Relaxed surfaces of YTa3C4 (R-3m)

Miller indices refer to the conventional cell with roughly a = 3.2 Å, c = 31.9 Å. A slab's termination, or an adsorbate's site, needn't be the most stable one. Unless it was free, the lattice is the bulk crystal's, which may come from another functional.

A (01-18) slab with H added as an adsorbate (C32HTa24Y8), relaxed in r2SCAN with the first 32 atoms held:
65
Lattice="6.4408 0 0 0 13.0715 0 0 0 22.4882" pbc="T T F"
C 0 3.225 6.38
C 3.22 3.225 6.38
Y 1.61 5.203 6.362
Y 4.831 5.203 6.362
C 0 0.14 6.598
C 3.22 0.14 6.598
Ta 1.61 1.759 6.65
Ta 4.831 1.759 6.65
C 0 7.076 6.585
C 3.22 7.076 6.585
C 0 10.13 6.632
C 3.22 10.13 6.632
Ta 1.61 8.559 6.802
Ta 4.831 8.559 6.802
Ta 1.61 11.678 6.801
Ta 4.831 11.678 6.801
C 1.61 1.713 8.714
C 4.831 1.713 8.714
Y 0 3.577 8.813
Y 3.22 3.577 8.813
C 1.61 5.399 8.842
C 4.831 5.399 8.842
C 1.61 8.528 8.837
C 4.831 8.528 8.837
Ta 0 0.186 8.906
Ta 3.22 0.186 8.906
Ta 0 6.873 8.873
Ta 3.22 6.873 8.873
C 1.61 11.687 8.87
C 4.831 11.687 8.87
Ta 0 10.121 8.96
Ta 3.22 10.121 8.96
Ta 1.61 8.46 11.028
Ta 4.831 8.451 11.028
C 0 0.112 11.149
C 3.221 0.112 11.149
Ta 1.61 5.333 11.08
Ta 4.831 5.336 11.077
C 0 6.899 11.117
C 3.22 6.899 11.117
C 0 10.049 11.146
C 3.22 10.049 11.146
Ta 1.61 11.702 11.106
Ta 4.831 11.695 11.107
Y 1.61 1.934 11.202
Y 4.831 1.932 11.168
C 0 3.795 11.284
C 3.22 3.795 11.284
Ta 0.004 6.916 13.185
Ta 3.216 6.916 13.185
Ta 0.001 10.011 13.182
Ta 3.22 10.011 13.182
Ta 3.273 3.809 13.321
Ta 6.39 3.809 13.321
C 1.61 5.373 13.399
C 4.831 5.37 13.409
C 1.61 8.451 13.356
C 4.83 8.453 13.363
C 1.61 11.5 13.408
C 4.831 11.501 13.4
Y 3.234 0.26 13.596
Y 6.428 0.26 13.596
C 4.831 2.308 13.606
C 1.61 2.249 13.675
H 1.612 1.975 14.765
